Relaxed structures: Pnnm RuP2(101) on P4/nmm BaZrN2(001)

1 cell of RuP2(101) on 2 of BaZrN2(001), with [010] along [110]; the film is strained by +0.4% and −0.1% in the plane and +0.1% along its normal. The learned potential PET-MAD placed the film on the substrate, for up to three pairs of terminations. DFT then relaxed up to 6 Å on each side of the interface, with the rest of the substrate held and the rest of the film rigid, and the same atoms of each slab alone.

The interface (12 Ba, 24 N, 36 P, 18 Ru and 12 Zr atoms), relaxed in r2SCAN+rVV10:
102
Lattice="4.1627 4.1627 0 -4.1627 4.1627 0 0 0 60.48" pbc="T T F"
Ba 0.007 2.078 6.958
Ba 0.008 6.241 6.958
N -2.086 4.157 7.306
N 2.077 4.157 7.306
Zr -2.081 4.161 9.282
Zr 2.082 4.161 9.282
N 0.002 4.159 10.016
N -2.082 6.242 10.019
N 2.081 6.242 10.019
N 0.002 8.322 10.016
Zr 0 2.081 10.739
Zr 0 6.244 10.739
N 0 2.081 12.729
N 0 6.244 12.729
Ba -2.081 4.163 12.911
Ba 2.081 4.163 12.911
Ba 0 2.081 15.456
Ba 0 6.244 15.456
N -2.081 4.163 15.639
N 2.081 4.163 15.639
Zr -2.081 4.163 17.631
Zr 2.081 4.163 17.631
N 0 0 18.365
N -2.081 2.081 18.365
N 2.081 2.081 18.365
N 0 4.163 18.365
Zr 0 2.081 19.099
Zr 0 6.244 19.099
N 0 2.081 21.09
N 0 6.244 21.09
Ba -2.081 4.163 21.273
Ba 2.081 4.163 21.273
Ba 0 2.081 23.818
Ba 0 6.244 23.818
N -2.081 4.163 24
N 2.081 4.163 24
Zr -2.072 4.176 26
Zr 2.094 4.177 26.005
N 0.014 0.022 26.716
N -2.064 2.103 26.709
N 2.093 2.1 26.708
N 0.011 4.18 26.695
Zr 0.019 2.109 27.469
Zr 0.017 6.262 27.464
N 0.034 2.2 29.435
N 0.015 6.284 29.426
Ba -2.027 4.128 29.842
Ba 2.113 4.108 29.974
P -0.498 2.729 32.723
P -3.619 3.807 32.762
Ru 1.504 1.708 33.123
Ru 1.596 5.972 33.119
P -0.504 4.899 33.306
P 2.571 3.809 33.354
P 0.584 1.684 35.183
P -2.517 2.746 35.176
Ru -1.462 4.802 35.567
Ru 2.678 4.793 35.576
P 0.614 3.769 35.983
P -0.44 6.876 35.981
P -1.52 1.73 37.666
P -2.557 4.842 37.672
Ru -0.469 3.796 38.079
Ru 3.694 3.798 38.078
P 1.621 2.76 38.484
P 0.578 5.865 38.488
P -0.511 0.72 40.184
P -1.548 3.832 40.19
Ru 0.541 2.786 40.597
Ru 0.542 6.951 40.596
P 1.588 4.855 41.006
P -1.532 5.913 41.002
P -0.538 2.822 42.708
P -3.664 3.873 42.702
Ru 1.55 1.776 43.115
Ru 1.551 5.941 43.113
P 2.597 3.845 43.523
P -0.522 4.903 43.52
P 0.472 1.813 45.226
P -2.654 2.863 45.22
Ru -1.602 4.929 45.632
Ru 2.561 4.931 45.631
P 0.488 3.894 46.038
P -0.555 6.998 46.041
P -1.644 1.853 47.737
P -2.681 4.965 47.743
Ru 3.571 3.921 48.149
Ru -0.592 3.919 48.15
P 1.498 2.884 48.556
P 0.454 5.988 48.559
P -0.603 0.823 50.256
P -1.657 3.933 50.258
Ru 0.422 2.897 50.627
Ru 0.436 7.069 50.627
P 1.48 4.972 51.055
P -1.645 6.016 51.054
P -0.608 2.882 52.945
P -3.707 3.942 52.94
Ru 1.526 1.897 53.05
Ru 1.44 5.97 53.051
P 2.466 3.942 53.452
P -0.608 5.037 53.456

The strained slab of Pnnm RuP2(101) alone (36 P and 18 Ru atoms), relaxed in r2SCAN+rVV10:
54
Lattice="4.1627 4.1627 0 -4.1627 4.1627 0 0 0 34.56" pbc="T T F"
P -0.431 2.802 6.938
P -3.504 3.892 6.938
Ru 1.594 1.772 7.29
Ru 1.689 6.03 7.289
P 2.67 3.879 7.524
P -0.418 4.953 7.524
P 0.625 1.782 9.336
P -2.485 2.837 9.335
Ru -1.426 4.904 9.734
Ru 2.719 4.887 9.734
P 0.652 3.865 10.145
P -0.405 6.971 10.146
P -1.481 1.823 11.833
P -2.518 4.935 11.839
Ru -0.43 3.889 12.246
Ru 3.734 3.891 12.244
P 1.661 2.853 12.651
P 0.617 5.958 12.655
P -0.471 0.813 14.351
P -1.508 3.925 14.357
Ru 0.58 2.879 14.764
Ru 0.581 7.043 14.762
P 1.627 4.948 15.172
P -1.492 6.006 15.169
P -0.498 2.915 16.875
P -3.624 3.966 16.869
Ru 1.59 1.869 17.281
Ru 1.591 6.034 17.28
P 2.637 3.938 17.69
P -0.482 4.996 17.687
P 0.511 1.905 19.392
P -2.614 2.956 19.387
Ru -1.563 5.022 19.799
Ru 2.601 5.024 19.798
P 0.527 3.986 20.204
P -0.516 7.091 20.208
P -1.604 1.946 21.904
P -2.641 5.058 21.91
Ru -0.553 4.012 22.317
Ru 3.611 4.014 22.316
P 1.537 2.977 22.722
P 0.494 6.081 22.726
P -0.563 0.916 24.423
P -1.618 4.026 24.425
Ru 0.461 2.99 24.794
Ru 0.475 7.161 24.794
P 1.519 5.065 25.221
P -1.606 6.109 25.221
P -0.568 2.975 27.112
P -3.668 4.035 27.107
Ru 1.565 1.99 27.217
Ru 1.48 6.063 27.217
P 2.506 4.035 27.619
P -0.568 5.13 27.622
